Relaxed structures: Im-3m K(110) on Pnnm PtGe2(110)

4 cells of K(110) on 3 of PtGe2(110), with [1-11] along [001]; the film is strained by −2.2% and −4.0% in the plane and +1.3% along its normal. The learned potential PET-MAD placed the film on the substrate, for up to three pairs of terminations. DFT then relaxed up to 6 Å on each side of the interface, with the rest of the substrate held and the rest of the film rigid, and the same atoms of each slab alone.

The interface (Ge36K16Pt18), relaxed in r2SCAN+rVV10:
70
Lattice="-8.8156 0 0 -2.9385 -8.4735 0 0 0 38.4" pbc="T T F"
Ge -8.814 -3.143 6.857
Ge -5.875 -3.143 6.857
Ge -2.937 -3.143 6.857
Ge -10.284 -7.282 7.597
Ge -7.345 -7.282 7.597
Ge -4.407 -7.282 7.597
Pt -10.283 -4.918 8.277
Pt -7.345 -4.918 8.277
Pt -4.406 -4.918 8.277
Pt -8.817 -0.744 8.278
Pt -5.878 -0.744 8.278
Pt -2.939 -0.744 8.278
Ge -7.347 -2.563 9.229
Ge -4.409 -2.563 9.229
Ge -1.47 -2.563 9.229
Ge -8.815 -5.615 10.2
Ge -5.877 -5.615 10.2
Ge -2.938 -5.615 10.2
Ge -8.814 -8.073 10.524
Ge -5.876 -8.073 10.524
Ge -2.937 -8.073 10.524
Ge -7.346 -2.677 11.696
Ge -4.407 -2.677 11.696
Ge -1.469 -2.677 11.696
Pt -8.816 -4.56 12.482
Pt -5.877 -4.56 12.482
Pt -2.938 -4.56 12.482
Pt -7.346 -0.323 12.482
Pt -4.408 -0.323 12.482
Pt -1.469 -0.323 12.482
Ge -10.284 -6.447 13.236
Ge -7.349 -6.446 13.244
Ge -4.414 -6.446 13.222
Ge -8.805 -1.029 14.426
Ge -5.879 -1.028 14.447
Ge -2.933 -1.045 14.42
Ge -8.801 -3.499 14.774
Ge -5.896 -3.507 14.779
Ge -2.925 -3.514 14.772
Ge -10.255 -6.556 15.68
Ge -7.355 -6.58 15.701
Ge -4.385 -6.577 15.662
Pt -8.819 -8.359 16.725
Pt -5.859 -8.378 16.685
Pt -2.912 -8.328 16.666
Pt -10.264 -4.226 16.71
Pt -7.35 -4.237 16.747
Pt -4.406 -4.22 16.701
Ge -4.377 -1.864 17.46
Ge -7.354 -1.849 17.544
Ge -1.432 -1.832 17.482
Ge -5.833 -6.055 17.94
Ge -8.818 -5.99 18.049
Ge -2.957 -5.947 17.985
K -11.595 -8.356 20.116
K -7.234 -8.195 20.065
K -5.873 -3.693 20.067
K -1.474 -3.846 20.17
K -8.912 -6.106 23.941
K -4.509 -6.085 23.897
K -7.461 -1.865 24.04
K -3.06 -1.844 24.02
K -7.448 -8.2 27.642
K -3.04 -8.2 27.642
K -5.978 -3.963 27.642
K -1.571 -3.963 27.642
K -8.916 -6.083 31.434
K -4.508 -6.083 31.434
K -7.446 -1.846 31.434
K -3.039 -1.846 31.434

The strained slab of Im-3m K(110) alone (K16), relaxed in r2SCAN+rVV10:
16
Lattice="-8.8156 0 0 -2.9385 -8.4735 0 0 0 25.6" pbc="T T F"
K -7.474 -8.245 7.148
K -3.063 -8.232 7.149
K -6.017 -4.007 7.122
K -1.608 -3.992 7.134
K -8.922 -6.069 10.945
K -3.037 -1.862 10.95
K -4.521 -6.085 10.954
K -7.448 -1.832 10.954
K -7.459 -8.192 14.686
K -3.051 -8.192 14.686
K -5.989 -3.955 14.686
K -1.582 -3.955 14.686
K -8.927 -6.075 18.478
K -4.519 -6.075 18.478
K -7.457 -1.838 18.478
K -3.05 -1.838 18.478
